Relaxed structures from a DFT study of C at the Σ7 (321)[-111] symmetric tilt grain boundary in fcc Rh

They can include metastable forms and reference structures, such as a clean host or a free molecule. Learned potentials proposed many of the starting structures, and made any amorphous part.

A periodic cell (1 C and 143 Rh atoms), relaxed in r2SCAN with the first 24 atoms held:
144
Lattice="8.7772 -4.1051 0 2.1943 8.2103 0 0 0 24.8754" pbc="T T T"
Rh 4.859 -0.434 0.525
Rh 2.664 3.671 0.525
Rh 9.247 3.671 0.525
Rh 2.851 1.184 0.847
Rh 9.433 1.184 0.847
Rh 7.239 5.289 0.847
Rh 9.316 -1.677 1.377
Rh 7.122 2.428 1.377
Rh 4.928 6.534 1.377
Rh 0.515 -0.152 1.903
Rh 7.097 -0.152 1.903
Rh 4.903 3.953 1.903
Rh 3.806 -0.152 22.973
Rh 1.611 3.953 22.973
Rh 8.194 3.953 22.973
Rh 6.025 -1.676 23.498
Rh 3.831 2.429 23.498
Rh 10.413 2.429 23.498
Rh 8.336 -2.921 24.029
Rh 6.142 1.184 24.029
Rh 3.947 5.289 24.029
Rh 1.568 -0.434 24.351
Rh 8.15 -0.434 24.351
Rh 5.956 3.671 24.351
Rh 7.128 -2.778 2.43
Rh 4.934 1.326 2.43
Rh 2.74 5.433 2.427
Rh 4.917 -1.337 2.949
Rh 2.723 2.767 2.948
Rh 9.305 2.77 2.948
Rh 2.72 0.133 3.42
Rh 9.301 0.135 3.411
Rh 7.107 4.239 3.415
Rh 0.533 1.607 3.942
Rh 7.116 1.608 3.941
Rh 4.921 5.711 3.941
Rh 7.113 -1.035 4.445
Rh 4.92 3.069 4.449
Rh 2.726 7.176 4.443
Rh 4.919 0.424 4.976
Rh 2.724 4.527 4.967
Rh 9.306 4.529 4.974
Rh 4.913 -2.221 5.476
Rh 2.722 1.88 5.476
Rh 9.304 1.885 5.472
Rh 2.71 -0.755 5.973
Rh 9.294 -0.751 5.954
Rh 7.1 3.351 5.966
Rh 0.524 0.719 6.492
Rh 7.104 0.726 6.492
Rh 4.907 4.83 6.496
Rh 7.095 -1.912 6.977
Rh 4.902 2.193 6.984
Rh 2.708 6.301 6.979
Rh 4.901 -0.455 7.494
Rh 9.292 3.649 7.489
Rh 2.701 3.661 7.482
Rh 2.704 0.994 8.018
Rh 9.286 1.011 8.006
Rh 7.09 5.114 8.01
Rh 9.284 -1.639 8.489
Rh 7.093 2.468 8.529
Rh 4.887 6.558 8.528
Rh 0.514 -0.172 9.047
Rh 7.093 -0.163 9.031
Rh 4.903 3.926 9.023
Rh 7.093 -2.792 9.508
Rh 4.903 1.301 9.514
Rh 2.667 5.367 9.583
Rh 4.889 -1.357 10.038
Rh 2.695 2.716 10.002
Rh 9.267 2.753 10.04
Rh 9.257 0.104 10.511
Rh 7.103 4.235 10.544
Rh 2.735 0.098 10.558
Rh 0.506 1.637 11.039
Rh 7.108 1.64 11.121
Rh 4.832 5.65 11.143
C 2.97 5.071 11.549
Rh 6.992 -1.173 11.624
Rh 4.79 2.945 11.59
Rh 2.591 7.001 11.691
Rh 4.967 0.433 11.93
Rh 9.348 4.537 11.92
Rh 2.222 3.557 12.482
Rh 8.475 0.37 12.961
Rh 1.752 0.594 12.953
Rh 6.177 4.512 12.984
Rh 3.699 -1.207 13.247
Rh 8.147 2.857 13.282
Rh 6.057 -2.398 13.832
Rh 3.859 1.743 13.832
Rh 1.718 5.773 13.862
Rh 6.122 0.182 14.291
Rh 10.501 4.301 14.302
Rh 3.927 4.286 14.381
Rh 3.864 6.935 14.842
Rh 8.281 -1.314 14.857
Rh 6.076 2.782 14.881
Rh 8.282 1.325 15.389
Rh 1.676 1.387 15.354
Rh 6.086 5.47 15.388
Rh 3.891 -0.113 15.813
Rh 1.702 3.965 15.835
Rh 8.278 3.98 15.834
Rh 6.078 -1.589 16.367
Rh 3.872 2.507 16.38
Rh 10.456 2.52 16.354
Rh 8.261 -3.057 16.865
Rh 6.068 1.032 16.87
Rh 3.873 5.161 16.87
Rh 1.676 -0.41 17.389
Rh 8.261 -0.426 17.401
Rh 6.061 3.687 17.402
Rh 1.668 2.225 17.907
Rh 8.253 2.224 17.901
Rh 6.073 6.339 17.894
Rh 3.87 0.757 18.378
Rh 1.676 4.861 18.381
Rh 8.261 4.859 18.384
Rh 6.053 -0.729 18.927
Rh 3.857 3.384 18.919
Rh 10.441 3.377 18.914
Rh 8.253 -2.203 19.405
Rh 6.058 1.907 19.404
Rh 3.867 6.023 19.392
Rh 1.666 0.445 19.906
Rh 8.248 0.444 19.907
Rh 6.055 4.555 19.906
Rh 3.858 -1.016 20.431
Rh 1.664 3.09 20.435
Rh 8.248 3.089 20.428
Rh 6.046 -2.486 20.939
Rh 3.852 1.623 20.934
Rh 1.658 5.725 20.928
Rh 6.032 0.149 21.467
Rh 3.84 4.257 21.463
Rh 10.421 4.25 21.467
Rh 8.228 -1.326 21.927
Rh 6.034 2.782 21.924
Rh 3.839 6.886 21.926
Rh 1.656 1.335 22.447
Rh 8.24 1.337 22.447
Rh 6.044 5.441 22.451

A slab (1 C and 144 Rh atoms, net moment 11.2 μB), relaxed in r2SCAN with the first 24 atoms held:
145
Lattice="8.7772 -4.1051 0 2.1943 8.2103 0 0 0 36.84" pbc="T T F"
Rh 3.808 -0.15 16.514
Rh 1.614 3.955 16.514
Rh 8.196 3.955 16.514
Rh 6.025 -1.67 17.04
Rh 3.83 2.435 17.04
Rh 10.413 2.435 17.04
Rh 8.342 -2.913 17.57
Rh 6.148 1.192 17.57
Rh 3.953 5.297 17.57
Rh 1.571 -0.426 17.893
Rh 8.153 -0.427 17.893
Rh 5.959 3.678 17.893
Rh 4.862 -0.426 18.942
Rh 2.667 3.678 18.942
Rh 9.25 3.678 18.942
Rh 2.856 1.192 19.265
Rh 9.439 1.192 19.265
Rh 7.245 5.297 19.265
Rh 9.316 -1.67 19.795
Rh 7.122 2.435 19.795
Rh 4.927 6.54 19.795
Rh 0.517 -0.15 20.321
Rh 7.099 -0.15 20.321
Rh 4.905 3.955 20.321
Rh 1.695 0.467 6.492
Rh 8.278 0.467 6.492
Rh 6.083 4.572 6.492
Rh 3.845 -1.025 6.951
Rh 1.65 3.08 6.951
Rh 8.233 3.08 6.951
Rh 6.036 -2.502 7.415
Rh 3.841 1.603 7.415
Rh 1.647 5.708 7.415
Rh 6.041 0.141 7.869
Rh 3.846 4.246 7.868
Rh 10.429 4.246 7.868
Rh 8.212 -1.348 8.345
Rh 6.018 2.757 8.345
Rh 3.824 6.862 8.345
Rh 1.634 1.313 8.911
Rh 8.217 1.313 8.911
Rh 6.022 5.418 8.911
Rh 3.848 -0.136 9.418
Rh 1.653 3.969 9.418
Rh 8.236 3.969 9.418
Rh 6.046 -1.597 9.922
Rh 3.852 2.508 9.922
Rh 10.434 2.508 9.922
Rh 8.236 -3.061 10.416
Rh 6.042 1.045 10.416
Rh 3.847 5.15 10.416
Rh 1.641 -0.427 10.938
Rh 8.223 -0.427 10.938
Rh 6.029 3.678 10.938
Rh 1.641 2.211 11.424
Rh 8.224 2.211 11.424
Rh 6.029 6.316 11.424
Rh 3.841 0.739 11.919
Rh 1.646 4.844 11.919
Rh 8.229 4.844 11.919
Rh 6.028 -0.745 12.454
Rh 3.833 3.36 12.453
Rh 10.416 3.36 12.454
Rh 8.233 -2.212 12.944
Rh 6.039 1.893 12.944
Rh 3.845 5.998 12.944
Rh 1.651 0.436 13.453
Rh 8.234 0.436 13.453
Rh 6.039 4.541 13.453
Rh 3.845 -1.023 13.973
Rh 1.651 3.082 13.972
Rh 8.234 3.082 13.973
Rh 6.037 -2.489 14.482
Rh 3.843 1.617 14.482
Rh 1.648 5.722 14.482
Rh 6.023 0.141 15.004
Rh 3.829 4.246 15.004
Rh 10.412 4.245 15.004
Rh 8.221 -1.332 15.466
Rh 6.026 2.773 15.466
Rh 3.832 6.878 15.466
Rh 1.653 1.333 15.987
Rh 8.236 1.332 15.987
Rh 6.041 5.438 15.987
Rh 7.138 -2.772 20.847
Rh 4.944 1.334 20.847
Rh 2.749 5.437 20.848
Rh 4.929 -1.332 21.368
Rh 2.736 2.775 21.371
Rh 9.318 2.773 21.368
Rh 2.733 0.141 21.832
Rh 9.315 0.139 21.836
Rh 7.121 4.245 21.831
Rh 0.551 1.616 22.354
Rh 7.133 1.616 22.353
Rh 4.939 5.721 22.351
Rh 7.137 -1.022 22.861
Rh 4.943 3.082 22.864
Rh 2.748 7.189 22.865
Rh 4.943 0.436 23.38
Rh 2.751 4.545 23.384
Rh 9.331 4.542 23.383
Rh 4.942 -2.212 23.888
Rh 2.749 1.893 23.89
Rh 9.329 1.898 23.89
Rh 2.736 -0.746 24.379
Rh 9.321 -0.74 24.38
Rh 7.125 3.359 24.382
Rh 0.549 0.734 24.916
Rh 7.132 0.742 24.914
Rh 4.943 4.842 24.918
Rh 7.126 -1.893 25.407
Rh 4.931 2.211 25.414
Rh 2.736 6.313 25.41
Rh 4.93 -0.429 25.891
Rh 2.733 3.687 25.9
Rh 9.321 3.678 25.898
Rh 2.746 1.036 26.418
Rh 9.342 1.037 26.429
Rh 7.138 5.143 26.411
Rh 9.324 -1.606 26.894
Rh 7.15 2.505 26.915
Rh 4.95 6.609 26.911
Rh 0.562 -0.118 27.429
Rh 7.131 -0.144 27.419
Rh 4.942 3.966 27.421
Rh 7.126 -2.784 27.924
Rh 4.933 1.301 27.932
Rh 2.75 5.446 27.938
Rh 2.777 2.746 28.436
Rh 4.93 -1.35 28.482
Rh 9.322 2.778 28.478
Rh 2.755 0.101 28.959
Rh 9.261 0.206 28.973
Rh 7.144 4.26 28.972
Rh 7.109 1.616 29.437
Rh 4.952 5.686 29.412
Rh 0.556 1.597 29.561
Rh 7.067 -1.038 29.908
Rh 5.004 3.087 29.892
Rh 2.752 7.189 29.901
C 1.631 3.13 30.035
Rh 4.963 0.464 30.351
Rh 2.8 4.578 30.447
Rh 9.352 4.569 30.353

A slab (1 C and 143 Rh atoms, net moment 11 μB), relaxed in r2SCAN with the first 24 atoms held:
144
Lattice="8.7772 -4.1051 0 2.1943 8.2103 0 0 0 36.84" pbc="T T F"
Rh 3.808 -0.15 16.514
Rh 1.614 3.955 16.514
Rh 8.196 3.955 16.514
Rh 6.025 -1.67 17.04
Rh 3.83 2.435 17.04
Rh 10.413 2.435 17.04
Rh 8.342 -2.913 17.57
Rh 6.148 1.192 17.57
Rh 3.953 5.297 17.57
Rh 1.571 -0.426 17.893
Rh 8.153 -0.427 17.893
Rh 5.959 3.678 17.893
Rh 4.862 -0.426 18.942
Rh 2.667 3.678 18.942
Rh 9.25 3.678 18.942
Rh 2.856 1.192 19.265
Rh 9.439 1.192 19.265
Rh 7.245 5.297 19.265
Rh 9.316 -1.67 19.795
Rh 7.122 2.435 19.795
Rh 4.927 6.54 19.795
Rh 0.517 -0.15 20.321
Rh 7.099 -0.15 20.321
Rh 4.905 3.955 20.321
Rh 1.697 0.467 6.492
Rh 8.28 0.466 6.492
Rh 6.085 4.572 6.492
Rh 3.847 -1.025 6.951
Rh 1.652 3.08 6.951
Rh 8.235 3.08 6.951
Rh 6.038 -2.503 7.415
Rh 3.844 1.602 7.415
Rh 1.649 5.707 7.415
Rh 6.043 0.14 7.868
Rh 3.848 4.245 7.868
Rh 10.431 4.245 7.868
Rh 8.214 -1.349 8.345
Rh 6.02 2.756 8.345
Rh 3.826 6.862 8.345
Rh 1.636 1.313 8.911
Rh 8.219 1.313 8.911
Rh 6.025 5.418 8.911
Rh 3.849 -0.137 9.418
Rh 1.655 3.968 9.418
Rh 8.238 3.968 9.418
Rh 6.048 -1.598 9.922
Rh 3.853 2.507 9.921
Rh 10.436 2.507 9.921
Rh 8.238 -3.061 10.416
Rh 6.044 1.044 10.416
Rh 3.849 5.149 10.416
Rh 1.642 -0.428 10.938
Rh 8.225 -0.428 10.938
Rh 6.031 3.677 10.938
Rh 1.642 2.211 11.424
Rh 8.225 2.211 11.424
Rh 6.031 6.316 11.424
Rh 3.842 0.738 11.919
Rh 1.648 4.844 11.919
Rh 8.231 4.844 11.919
Rh 6.029 -0.746 12.453
Rh 3.835 3.359 12.453
Rh 10.417 3.359 12.454
Rh 8.235 -2.213 12.944
Rh 6.04 1.893 12.944
Rh 3.846 5.998 12.944
Rh 1.652 0.436 13.453
Rh 8.235 0.436 13.453
Rh 6.04 4.541 13.453
Rh 3.847 -1.023 13.972
Rh 1.652 3.082 13.972
Rh 8.235 3.082 13.973
Rh 6.037 -2.489 14.482
Rh 3.843 1.617 14.482
Rh 1.649 5.721 14.482
Rh 6.024 0.14 15.004
Rh 3.83 4.246 15.003
Rh 10.412 4.246 15.004
Rh 8.221 -1.332 15.466
Rh 6.027 2.773 15.466
Rh 3.832 6.878 15.466
Rh 1.653 1.333 15.986
Rh 8.236 1.333 15.987
Rh 6.041 5.438 15.987
Rh 7.138 -2.772 20.848
Rh 2.75 5.439 20.849
Rh 4.944 1.334 20.85
Rh 4.929 -1.331 21.369
Rh 2.737 2.774 21.37
Rh 9.321 2.776 21.368
Rh 2.732 0.142 21.832
Rh 9.315 0.142 21.83
Rh 7.118 4.247 21.829
Rh 0.553 1.617 22.347
Rh 7.135 1.619 22.352
Rh 4.943 5.727 22.358
Rh 7.138 -1.022 22.859
Rh 4.943 3.083 22.871
Rh 2.748 7.184 22.873
Rh 4.945 0.438 23.381
Rh 2.746 4.543 23.383
Rh 9.33 4.542 23.38
Rh 4.942 -2.209 23.89
Rh 2.746 1.9 23.886
Rh 9.326 1.89 23.89
Rh 2.739 -0.739 24.394
Rh 9.321 -0.74 24.379
Rh 7.125 3.36 24.381
Rh 0.546 0.744 24.916
Rh 7.13 0.742 24.912
Rh 4.937 4.847 24.913
Rh 7.131 -1.892 25.4
Rh 4.926 2.221 25.419
Rh 2.739 6.318 25.404
Rh 4.939 -0.43 25.907
Rh 2.747 3.682 25.904
Rh 9.324 3.672 25.886
Rh 2.738 1.034 26.391
Rh 9.344 1.045 26.419
Rh 7.142 5.147 26.413
Rh 9.343 -1.593 26.905
Rh 7.144 2.508 26.927
Rh 4.952 6.62 26.918
Rh 0.563 -0.143 27.419
Rh 7.125 -0.14 27.418
Rh 4.947 3.997 27.434
Rh 7.132 -2.8 27.906
Rh 4.958 1.311 27.898
Rh 2.736 5.407 27.984
Rh 4.937 -1.368 28.487
Rh 2.697 2.841 28.503
Rh 9.325 2.759 28.471
Rh 9.309 0.141 28.924
Rh 7.158 4.243 28.948
Rh 2.707 0.115 29.018
Rh 0.506 1.613 29.421
Rh 7.177 1.602 29.443
Rh 4.933 5.713 29.405
C 3.858 1.642 29.606
Rh 7.161 -1.035 29.862
Rh 2.725 7.221 29.869
Rh 5.016 3.173 29.975
Rh 9.338 4.576 30.346
Rh 5.054 0.372 30.472

A slab (1 C and 143 Rh atoms, net moment 11.5 μB), relaxed in r2SCAN with the first 24 atoms held:
144
Lattice="8.7772 -4.1051 0 2.1943 8.2103 0 0 0 36.84" pbc="T T F"
Rh 3.808 -0.15 16.514
Rh 1.614 3.955 16.514
Rh 8.196 3.955 16.514
Rh 6.025 -1.67 17.04
Rh 3.83 2.435 17.04
Rh 10.413 2.435 17.04
Rh 8.342 -2.913 17.57
Rh 6.148 1.192 17.57
Rh 3.953 5.297 17.57
Rh 1.571 -0.426 17.893
Rh 8.153 -0.427 17.893
Rh 5.959 3.678 17.893
Rh 4.862 -0.426 18.942
Rh 2.667 3.678 18.942
Rh 9.25 3.678 18.942
Rh 2.856 1.192 19.265
Rh 9.439 1.192 19.265
Rh 7.245 5.297 19.265
Rh 9.316 -1.67 19.795
Rh 7.122 2.435 19.795
Rh 4.927 6.54 19.795
Rh 0.517 -0.15 20.321
Rh 7.099 -0.15 20.321
Rh 4.905 3.955 20.321
Rh 1.696 0.467 6.492
Rh 8.279 0.467 6.492
Rh 6.085 4.572 6.492
Rh 3.846 -1.025 6.951
Rh 1.652 3.08 6.951
Rh 8.235 3.08 6.951
Rh 6.037 -2.502 7.415
Rh 3.843 1.603 7.415
Rh 1.648 5.708 7.415
Rh 6.042 0.14 7.868
Rh 3.848 4.245 7.868
Rh 10.43 4.245 7.868
Rh 8.214 -1.348 8.345
Rh 6.019 2.757 8.345
Rh 3.825 6.862 8.345
Rh 1.635 1.313 8.911
Rh 8.218 1.313 8.911
Rh 6.024 5.418 8.911
Rh 3.849 -0.137 9.418
Rh 1.654 3.968 9.418
Rh 8.237 3.968 9.418
Rh 6.047 -1.597 9.921
Rh 3.853 2.508 9.921
Rh 10.436 2.508 9.921
Rh 8.237 -3.061 10.416
Rh 6.043 1.044 10.416
Rh 3.849 5.149 10.416
Rh 1.642 -0.428 10.938
Rh 8.225 -0.428 10.938
Rh 6.03 3.677 10.938
Rh 1.642 2.211 11.424
Rh 8.225 2.211 11.424
Rh 6.03 6.316 11.424
Rh 3.842 0.739 11.919
Rh 1.647 4.844 11.919
Rh 8.23 4.844 11.919
Rh 6.029 -0.746 12.453
Rh 3.834 3.36 12.453
Rh 10.417 3.359 12.454
Rh 8.234 -2.212 12.944
Rh 6.04 1.893 12.944
Rh 3.845 5.998 12.944
Rh 1.652 0.436 13.453
Rh 8.234 0.436 13.453
Rh 6.04 4.541 13.453
Rh 3.846 -1.023 13.973
Rh 1.652 3.082 13.972
Rh 8.234 3.082 13.973
Rh 6.037 -2.489 14.482
Rh 3.843 1.617 14.482
Rh 1.649 5.722 14.482
Rh 6.024 0.141 15.004
Rh 3.829 4.246 15.004
Rh 10.412 4.246 15.004
Rh 8.221 -1.332 15.466
Rh 6.026 2.773 15.466
Rh 3.832 6.878 15.466
Rh 1.653 1.333 15.987
Rh 8.236 1.333 15.987
Rh 6.041 5.438 15.987
Rh 7.138 -2.771 20.848
Rh 4.944 1.333 20.849
Rh 2.751 5.438 20.848
Rh 4.927 -1.331 21.368
Rh 2.736 2.774 21.368
Rh 9.319 2.776 21.366
Rh 2.733 0.142 21.835
Rh 9.315 0.142 21.828
Rh 7.12 4.248 21.831
Rh 0.553 1.617 22.348
Rh 7.135 1.62 22.35
Rh 4.941 5.725 22.361
Rh 7.136 -1.021 22.86
Rh 4.944 3.084 22.861
Rh 2.746 7.187 22.866
Rh 4.944 0.441 23.383
Rh 2.745 4.543 23.378
Rh 9.329 4.541 23.379
Rh 4.942 -2.211 23.89
Rh 2.749 1.895 23.889
Rh 9.325 1.893 23.887
Rh 2.737 -0.739 24.39
Rh 9.319 -0.742 24.376
Rh 7.123 3.36 24.382
Rh 0.549 0.742 24.917
Rh 7.135 0.743 24.907
Rh 4.934 4.85 24.918
Rh 7.132 -1.901 25.398
Rh 4.932 2.208 25.421
Rh 2.744 6.319 25.396
Rh 4.95 -0.428 25.898
Rh 2.73 3.679 25.875
Rh 9.326 3.671 25.888
Rh 2.76 1.044 26.413
Rh 9.339 1.046 26.422
Rh 7.138 5.147 26.424
Rh 9.342 -1.592 26.901
Rh 7.15 2.509 26.923
Rh 4.954 6.627 26.917
Rh 0.561 -0.151 27.419
Rh 7.129 -0.153 27.399
Rh 4.968 3.964 27.412
Rh 7.126 -2.801 27.912
Rh 4.937 1.289 27.931
Rh 2.688 5.446 27.98
Rh 4.93 -1.362 28.466
Rh 2.699 2.756 28.516
Rh 9.321 2.762 28.506
Rh 9.268 0.118 28.926
Rh 2.75 0.151 28.966
Rh 7.176 4.251 28.989
C 3.845 4.25 29.12
Rh 0.533 1.633 29.42
Rh 7.16 1.582 29.404
Rh 4.967 5.791 29.533
Rh 7.116 -1.038 29.888
Rh 2.749 7.303 29.89
Rh 5.047 2.997 30.001
Rh 4.994 0.427 30.343
Rh 9.359 4.602 30.36

A slab (1 C and 144 Rh atoms, net moment 1.5 μB), relaxed in r2SCAN with the first 24 atoms held:
145
Lattice="8.7772 -4.1051 0 2.1943 8.2103 0 0 0 36.84" pbc="T T F"
Rh 3.808 -0.15 16.514
Rh 1.614 3.955 16.514
Rh 8.196 3.955 16.514
Rh 6.025 -1.67 17.04
Rh 3.83 2.435 17.04
Rh 10.413 2.435 17.04
Rh 8.342 -2.913 17.57
Rh 6.148 1.192 17.57
Rh 3.953 5.297 17.57
Rh 1.571 -0.426 17.893
Rh 8.153 -0.427 17.893
Rh 5.959 3.678 17.893
Rh 4.862 -0.426 18.942
Rh 2.667 3.678 18.942
Rh 9.25 3.678 18.942
Rh 2.856 1.192 19.265
Rh 9.439 1.192 19.265
Rh 7.245 5.297 19.265
Rh 9.316 -1.67 19.795
Rh 7.122 2.435 19.795
Rh 4.927 6.54 19.795
Rh 0.517 -0.15 20.321
Rh 7.099 -0.15 20.321
Rh 4.905 3.955 20.321
Rh 1.695 0.467 6.492
Rh 8.278 0.467 6.492
Rh 6.083 4.572 6.492
Rh 3.845 -1.025 6.951
Rh 1.65 3.08 6.951
Rh 8.233 3.08 6.951
Rh 6.036 -2.502 7.415
Rh 3.841 1.603 7.415
Rh 1.647 5.708 7.415
Rh 6.041 0.141 7.869
Rh 3.846 4.246 7.868
Rh 10.429 4.246 7.868
Rh 8.212 -1.348 8.345
Rh 6.018 2.757 8.345
Rh 3.824 6.862 8.345
Rh 1.634 1.313 8.911
Rh 8.217 1.313 8.911
Rh 6.022 5.418 8.911
Rh 3.848 -0.136 9.418
Rh 1.653 3.969 9.418
Rh 8.236 3.969 9.418
Rh 6.046 -1.597 9.922
Rh 3.852 2.508 9.922
Rh 10.434 2.508 9.922
Rh 8.236 -3.061 10.416
Rh 6.042 1.045 10.416
Rh 3.847 5.15 10.416
Rh 1.641 -0.427 10.938
Rh 8.223 -0.427 10.938
Rh 6.029 3.678 10.938
Rh 1.641 2.211 11.424
Rh 8.224 2.211 11.424
Rh 6.029 6.316 11.424
Rh 3.841 0.739 11.919
Rh 1.646 4.844 11.919
Rh 8.229 4.844 11.919
Rh 6.028 -0.745 12.454
Rh 3.833 3.36 12.453
Rh 10.416 3.36 12.454
Rh 8.233 -2.212 12.944
Rh 6.039 1.893 12.944
Rh 3.845 5.998 12.944
Rh 1.651 0.436 13.453
Rh 8.234 0.436 13.453
Rh 6.039 4.541 13.453
Rh 3.845 -1.023 13.973
Rh 1.651 3.082 13.972
Rh 8.234 3.082 13.973
Rh 6.037 -2.489 14.482
Rh 3.843 1.617 14.482
Rh 1.648 5.722 14.482
Rh 6.023 0.141 15.004
Rh 3.829 4.246 15.004
Rh 10.412 4.245 15.004
Rh 8.221 -1.332 15.466
Rh 6.026 2.773 15.466
Rh 3.832 6.878 15.466
Rh 1.653 1.333 15.987
Rh 8.236 1.332 15.987
Rh 6.041 5.438 15.987
Rh 7.138 -2.772 20.847
Rh 4.944 1.334 20.847
Rh 2.749 5.437 20.848
Rh 4.929 -1.332 21.368
Rh 2.736 2.775 21.371
Rh 9.318 2.773 21.368
Rh 2.733 0.141 21.832
Rh 9.315 0.139 21.836
Rh 7.121 4.245 21.831
Rh 0.551 1.616 22.354
Rh 7.133 1.616 22.353
Rh 4.939 5.721 22.351
Rh 7.137 -1.022 22.861
Rh 4.943 3.082 22.864
Rh 2.748 7.189 22.865
Rh 4.943 0.436 23.38
Rh 2.751 4.545 23.384
Rh 9.331 4.542 23.383
Rh 4.942 -2.212 23.888
Rh 2.749 1.893 23.89
Rh 9.329 1.898 23.89
Rh 2.736 -0.746 24.379
Rh 9.321 -0.74 24.38
Rh 7.125 3.359 24.382
Rh 0.549 0.734 24.916
Rh 7.132 0.742 24.914
Rh 4.943 4.842 24.918
Rh 7.126 -1.893 25.407
Rh 4.931 2.211 25.414
Rh 2.736 6.313 25.41
Rh 4.93 -0.429 25.891
Rh 2.733 3.687 25.9
Rh 9.321 3.678 25.898
Rh 2.746 1.036 26.418
Rh 9.342 1.037 26.429
Rh 7.138 5.143 26.411
Rh 9.324 -1.606 26.894
Rh 7.15 2.505 26.915
Rh 4.95 6.609 26.911
Rh 0.562 -0.118 27.429
Rh 7.131 -0.144 27.419
Rh 4.942 3.966 27.421
Rh 7.126 -2.784 27.924
Rh 4.933 1.301 27.932
Rh 2.75 5.446 27.938
Rh 2.777 2.746 28.436
Rh 4.93 -1.35 28.482
Rh 9.322 2.778 28.478
Rh 2.755 0.101 28.959
Rh 9.261 0.206 28.973
Rh 7.144 4.26 28.972
Rh 7.109 1.616 29.437
Rh 4.952 5.686 29.412
Rh 0.556 1.597 29.561
Rh 7.067 -1.038 29.908
Rh 5.004 3.087 29.892
Rh 2.752 7.189 29.901
C 1.631 3.13 30.035
Rh 4.963 0.464 30.351
Rh 2.8 4.578 30.447
Rh 9.352 4.569 30.353

A slab (1 C and 143 Rh atoms, net moment 1.7 μB), relaxed in r2SCAN with the first 24 atoms held:
144
Lattice="8.7772 -4.1051 0 2.1943 8.2103 0 0 0 36.84" pbc="T T F"
Rh 3.808 -0.15 16.514
Rh 1.614 3.955 16.514
Rh 8.196 3.955 16.514
Rh 6.025 -1.67 17.04
Rh 3.83 2.435 17.04
Rh 10.413 2.435 17.04
Rh 8.342 -2.913 17.57
Rh 6.148 1.192 17.57
Rh 3.953 5.297 17.57
Rh 1.571 -0.426 17.893
Rh 8.153 -0.427 17.893
Rh 5.959 3.678 17.893
Rh 4.862 -0.426 18.942
Rh 2.667 3.678 18.942
Rh 9.25 3.678 18.942
Rh 2.856 1.192 19.265
Rh 9.439 1.192 19.265
Rh 7.245 5.297 19.265
Rh 9.316 -1.67 19.795
Rh 7.122 2.435 19.795
Rh 4.927 6.54 19.795
Rh 0.517 -0.15 20.321
Rh 7.099 -0.15 20.321
Rh 4.905 3.955 20.321
Rh 1.697 0.467 6.492
Rh 8.28 0.466 6.492
Rh 6.085 4.572 6.492
Rh 3.847 -1.025 6.951
Rh 1.652 3.08 6.951
Rh 8.235 3.08 6.951
Rh 6.038 -2.503 7.415
Rh 3.844 1.602 7.415
Rh 1.649 5.707 7.415
Rh 6.043 0.14 7.868
Rh 3.848 4.245 7.868
Rh 10.431 4.245 7.868
Rh 8.214 -1.349 8.345
Rh 6.02 2.756 8.345
Rh 3.826 6.862 8.345
Rh 1.636 1.313 8.911
Rh 8.219 1.313 8.911
Rh 6.025 5.418 8.911
Rh 3.849 -0.137 9.418
Rh 1.655 3.968 9.418
Rh 8.238 3.968 9.418
Rh 6.048 -1.598 9.922
Rh 3.853 2.507 9.921
Rh 10.436 2.507 9.921
Rh 8.238 -3.061 10.416
Rh 6.044 1.044 10.416
Rh 3.849 5.149 10.416
Rh 1.642 -0.428 10.938
Rh 8.225 -0.428 10.938
Rh 6.031 3.677 10.938
Rh 1.642 2.211 11.424
Rh 8.225 2.211 11.424
Rh 6.031 6.316 11.424
Rh 3.842 0.738 11.919
Rh 1.648 4.844 11.919
Rh 8.231 4.844 11.919
Rh 6.029 -0.746 12.453
Rh 3.835 3.359 12.453
Rh 10.417 3.359 12.454
Rh 8.235 -2.213 12.944
Rh 6.04 1.893 12.944
Rh 3.846 5.998 12.944
Rh 1.652 0.436 13.453
Rh 8.235 0.436 13.453
Rh 6.04 4.541 13.453
Rh 3.847 -1.023 13.972
Rh 1.652 3.082 13.972
Rh 8.235 3.082 13.973
Rh 6.037 -2.489 14.482
Rh 3.843 1.617 14.482
Rh 1.649 5.721 14.482
Rh 6.024 0.14 15.004
Rh 3.83 4.246 15.003
Rh 10.412 4.246 15.004
Rh 8.221 -1.332 15.466
Rh 6.027 2.773 15.466
Rh 3.832 6.878 15.466
Rh 1.653 1.333 15.986
Rh 8.236 1.333 15.987
Rh 6.041 5.438 15.987
Rh 7.138 -2.772 20.848
Rh 2.75 5.439 20.849
Rh 4.944 1.334 20.85
Rh 4.929 -1.331 21.369
Rh 2.737 2.774 21.37
Rh 9.321 2.776 21.368
Rh 2.732 0.142 21.832
Rh 9.315 0.142 21.83
Rh 7.118 4.247 21.829
Rh 0.553 1.617 22.347
Rh 7.135 1.619 22.352
Rh 4.943 5.727 22.358
Rh 7.138 -1.022 22.859
Rh 4.943 3.083 22.871
Rh 2.748 7.184 22.873
Rh 4.945 0.438 23.381
Rh 2.746 4.543 23.383
Rh 9.33 4.542 23.38
Rh 4.942 -2.209 23.89
Rh 2.746 1.9 23.886
Rh 9.326 1.89 23.89
Rh 2.739 -0.739 24.394
Rh 9.321 -0.74 24.379
Rh 7.125 3.36 24.381
Rh 0.546 0.744 24.916
Rh 7.13 0.742 24.912
Rh 4.937 4.847 24.913
Rh 7.131 -1.892 25.4
Rh 4.926 2.221 25.419
Rh 2.739 6.318 25.404
Rh 4.939 -0.43 25.907
Rh 2.747 3.682 25.904
Rh 9.324 3.672 25.886
Rh 2.738 1.034 26.391
Rh 9.344 1.045 26.419
Rh 7.142 5.147 26.413
Rh 9.343 -1.593 26.905
Rh 7.144 2.508 26.927
Rh 4.952 6.62 26.918
Rh 0.563 -0.143 27.419
Rh 7.125 -0.14 27.418
Rh 4.947 3.997 27.434
Rh 7.132 -2.8 27.906
Rh 4.958 1.311 27.898
Rh 2.736 5.407 27.984
Rh 4.937 -1.368 28.487
Rh 2.697 2.841 28.503
Rh 9.325 2.759 28.471
Rh 9.309 0.141 28.924
Rh 7.158 4.243 28.948
Rh 2.707 0.115 29.018
Rh 0.506 1.613 29.421
Rh 7.177 1.602 29.443
Rh 4.933 5.713 29.405
C 3.858 1.642 29.606
Rh 7.161 -1.035 29.862
Rh 2.725 7.221 29.869
Rh 5.016 3.173 29.975
Rh 9.338 4.576 30.346
Rh 5.054 0.372 30.472
